Relaxed point defects in TiW3 (Fm-3m)

Each is one defect in a periodic cell, named by the atoms that it adds and removes. Nearby atoms may have rearranged, and its site needn't be the most stable one. Unless it was free, the lattice is the bulk crystal's, which may come from another functional.

One interstitial O atom (OTi16W48), relaxed in r2SCAN with the lattice free:
65
Lattice="-6.319 6.319 6.3726 -6.319 -6.319 6.3725 6.319 -6.319 6.3725" pbc="T T T"
Ti 0 -0.007 0.014
W 1.56 -1.603 1.647
W -0.019 -0.007 3.202
W -4.735 -1.6 4.776
W -1.591 -1.6 4.776
W 1.565 -1.598 4.782
W -4.735 1.587 4.776
W -1.591 1.587 4.776
Ti -0.007 -6.326 6.386
Ti -3.163 -3.17 6.386
W -0.01 -3.172 6.366
Ti 3.156 -3.181 6.354
W -3.163 -0.007 6.363
Ti -0.019 -0.007 6.354
Ti -3.163 3.156 6.386
W -3.163 -6.326 6.685
W 1.547 -1.615 7.921
W -1.567 -7.922 8.02
W 1.578 -4.75 7.962
W 4.733 -4.75 7.962
W -4.759 -4.73 8.02
W -1.567 -4.73 8.02
W -4.739 -1.584 7.962
W -1.588 -1.584 7.962
W -4.739 1.57 7.962
W -1.588 1.57 7.962
W 3.156 -3.177 9.527
W -6.313 -0.007 9.527
W -0.014 -0.007 9.527
Ti -3.163 -6.326 9.629
W 0.011 -6.326 9.574
Ti 3.156 -6.326 9.561
Ti -6.324 -3.165 9.562
W -3.163 -3.151 9.574
Ti -0.002 -3.165 9.562
Ti -3.163 -0.007 9.561
W -3.163 3.137 9.574
Ti -6.324 3.151 9.562
W -7.917 -1.572 11.139
W -4.757 -1.579 11.148
W -1.57 -1.579 11.148
O -9.482 -0.007 11.082
W -7.917 1.558 11.139
W -4.757 1.565 11.148
W -1.57 1.565 11.148
W -1.573 -7.917 11.154
W -4.754 -4.735 11.154
W -1.573 -4.735 11.154
W 0.002 -9.492 12.738
W -3.163 -6.326 12.697
Ti 0.011 -6.326 12.726
W -6.329 -3.16 12.738
Ti -3.163 -3.151 12.726
W 0.002 -3.16 12.738
W -3.163 -0.007 12.735
W -1.555 -7.934 14.293
W -4.772 -4.718 14.293
W -1.555 -4.718 14.293
W -4.741 -1.583 14.334
W -1.586 -1.583 14.334
Ti -3.163 -6.326 15.582
Ti -6.321 -3.168 15.935
W -3.163 -3.156 15.9
W -4.728 -7.891 17.512
W -4.728 -4.761 17.512
